Relaxed crystal structures

BaMn2As2 (I4/mmm), relaxed in r2SCAN:
{"group": "I4/mmm", "cell": {"a": 4.162, "c": 13.491}, "sites": [["Ba", "2a", 0, 0, 0], ["Mn", "4d", 0, 0.5, 0.25], ["As", "4e", 0, 0, 0.3593]]}

KMn4As3 (P4/mmm), relaxed in r2SCAN:
{"group": "P4/mmm", "cell": {"a": 4.19, "c": 10.044}, "sites": [["K", "1a", 0, 0, 0], ["Mn", "4i", 0, 0.5, 0.3441], ["As", "1b", 0, 0, 0.5], ["As", "2h", 0.5, 0.5, 0.2054]]}

SrMn2As2 (I4/mmm), relaxed in r2SCAN:
{"group": "I4/mmm", "cell": {"a": 4.085, "c": 13.084}, "sites": [["Sr", "2a", 0, 0, 0], ["Mn", "4d", 0, 0.5, 0.25], ["As", "4e", 0, 0, 0.3651]]}

Na3FeAs2 (Ibam), relaxed in r2SCAN:
{"group": "Ibam", "cell": {"a": 6.907, "b": 13.417, "c": 5.949}, "sites": [["Fe", "4a", 0, 0, 0.25], ["Na", "4b", 0.5, 0, 0.25], ["Na", "8j", 0.3049, 0.3159, 0], ["As", "8j", 0.1988, 0.1031, 0]]}

Na3FeAs2 (Ibam), relaxed in r2SCANh:
{"group": "Ibam", "cell": {"a": 6.89, "b": 13.443, "c": 5.99}, "sites": [["Fe", "4a", 0, 0, 0.25], ["Na", "4b", 0.5, 0, 0.25], ["Na", "8j", 0.3044, 0.3154, 0], ["As", "8j", 0.1993, 0.1032, 0]]}

KMnAs (P4/nmm), relaxed in r2SCAN:
{"group": "P4/nmm", "origin": 2, "cell": {"a": 4.356, "c": 7.821}, "sites": [["Mn", "2a", 0.75, 0.25, 0], ["As", "2c", 0.25, 0.25, 0.1829], ["K", "2c", 0.25, 0.25, 0.6475]]}

NaLiMn2As2 (P4/nmm), relaxed in r2SCAN:
{"group": "P4/nmm", "origin": 2, "cell": {"a": 4.103, "c": 13.532}, "sites": [["Mn", "4f", 0.75, 0.25, 0.2369], ["As", "2c", 0.25, 0.25, 0.125], ["As", "2c", 0.25, 0.25, 0.6505], ["Li", "2c", 0.25, 0.25, 0.931], ["Na", "2c", 0.25, 0.25, 0.4245]]}

MgCrAs (P4/nmm), relaxed in r2SCAN:
{"group": "P4/nmm", "origin": 2, "cell": {"a": 4.053, "c": 6.449}, "sites": [["Cr", "2a", 0.75, 0.25, 0], ["As", "2c", 0.25, 0.25, 0.2575], ["Mg", "2c", 0.25, 0.25, 0.6701]]}

Li3MgMn4SiAs3 (P4mm), relaxed in r2SCAN:
{"group": "P4mm", "cell": {"a": 5.652, "c": 6.468}, "sites": [["Mn", "4d", 0.248, 0.248, 0], ["Si", "1a", 0, 0, 0.2322], ["As", "1b", 0.5, 0.5, 0.2339], ["As", "2c", 0.5, 0, 0.754], ["Mg", "1a", 0, 0, 0.6432], ["Li", "1b", 0.5, 0.5, 0.6441], ["Li", "2c", 0.5, 0, 0.3424]]}

Li3MgMn4SiAs3 (Pmm2), relaxed in r2SCAN:
{"group": "Pmm2", "cell": {"a": 5.619, "b": 5.673, "c": 6.47}, "sites": [["Mn", "4i", 0.2468, 0.248, 0], ["Si", "1a", 0, 0, 0.2356], ["As", "1d", 0.5, 0.5, 0.2403], ["As", "1c", 0.5, 0, 0.7573], ["As", "1b", 0, 0.5, 0.7605], ["Li", "1a", 0, 0, 0.6526], ["Li", "1d", 0.5, 0.5, 0.6532], ["Mg", "1c", 0.5, 0, 0.346], ["Li", "1b", 0, 0.5, 0.3502]]}

LiMnAs (P4/nmm), relaxed in r2SCANh:
{"group": "P4/nmm", "origin": 2, "cell": {"a": 4.073, "c": 6.516}, "sites": [["Mn", "2a", 0.75, 0.25, 0], ["As", "2c", 0.25, 0.25, 0.2393], ["Li", "2c", 0.25, 0.25, 0.641]]}

Mn2BeAs2 (P42/nmc), relaxed in r2SCAN:
{"group": "P4_2/nmc", "origin": 1, "cell": {"a": 4.005, "c": 11.16}, "sites": [["Be", "2a", 0, 0, 0], ["Mn", "4c", 0, 0, 0.2542], ["As", "4d", 0, 0.5, 0.1104]]}

LiMnAs (F-43m), relaxed in r2SCAN:
{"group": "F-43m", "cell": {"a": 6.001}, "sites": [["Mn", "4a", 0, 0, 0], ["Li", "4b", 0.5, 0.5, 0.5], ["As", "4c", 0.25, 0.25, 0.25]]}
